Relaxed structures: Fm-3m AgBr(110) on F-43m AlAs(110)

1 cell of AgBr(110) on 1 of AlAs(110), with [1-10] along [1-10]; the film is strained by −1.3% and −1.3% in the plane and +1.8% along its normal. The learned potential PET-MAD placed the film on the substrate, for up to three pairs of terminations. DFT then relaxed up to 6 Å on each side of the interface, with the rest of the substrate held and the rest of the film rigid, and the same atoms of each slab alone.

The interface (11 Ag, 9 Al, 9 As and 11 Br atoms), relaxed in r2SCAN+rVV10:
40
Lattice="4.0073 0 0 0 5.6672 0 0 0 53.76" pbc="T T F"
As 2 4.08 7.136
Al 4.004 5.238 7.815
Al 2.004 2.849 9.258
As 4.007 1.425 9.371
As 2.005 4.222 11.334
Al 0.002 5.653 11.374
As 0 1.417 13.357
Al 2.004 2.834 13.357
Al 0 0 15.36
As 2.004 4.25 15.36
As 0 1.417 17.364
Al 2.004 2.834 17.364
Al 4.001 0.003 19.374
As 1.998 4.254 19.357
As 3.997 1.436 21.39
Al 1.993 2.846 21.36
Al 3.993 5.542 23.264
As 1.989 4.217 23.358
Ag 1.997 2.868 25.435
Br 3.975 0.85 25.586
Ag 1.917 0.925 27.795
Br 1.903 3.791 27.942
Br 3.903 0.91 29.87
Ag 3.902 3.735 29.916
Ag 1.897 0.912 31.967
Br 1.897 3.746 31.967
Br 3.9 0.912 34.034
Ag 3.9 3.746 34.034
Ag 1.897 0.912 36.101
Br 1.897 3.746 36.101
Br 3.9 0.912 38.168
Ag 3.9 3.746 38.168
Ag 1.897 0.912 40.235
Br 1.897 3.746 40.235
Ag 3.895 3.757 42.233
Br 3.907 0.924 42.352
Br 1.892 3.76 44.288
Ag 1.911 0.926 44.599
Ag 3.895 3.763 46.188
Br 3.912 0.931 46.589

The strained slab of Fm-3m AgBr(110) alone (11 Ag and 11 Br atoms), relaxed in r2SCAN+rVV10:
22
Lattice="4.0073 0 0 0 5.6672 0 0 0 35.84" pbc="T T F"
Br 1.31 0.921 7.144
Ag 3.463 2.261 8.29
Ag 1.467 0.785 9.811
Br 2.15 3.768 9.973
Br 3.907 0.889 12.004
Ag 0.004 3.713 12.011
Ag 1.89 0.875 14.083
Br 1.89 3.708 14.083
Br 3.894 0.875 16.15
Ag 3.894 3.708 16.15
Ag 1.89 0.875 18.217
Br 1.89 3.708 18.217
Br 3.894 0.875 20.284
Ag 3.894 3.708 20.284
Ag 1.89 0.875 22.351
Br 1.89 3.708 22.351
Ag 3.889 3.719 24.349
Br 3.901 0.886 24.468
Br 1.886 3.723 26.404
Ag 1.905 0.888 26.715
Ag 3.888 3.725 28.304
Br 3.905 0.893 28.705
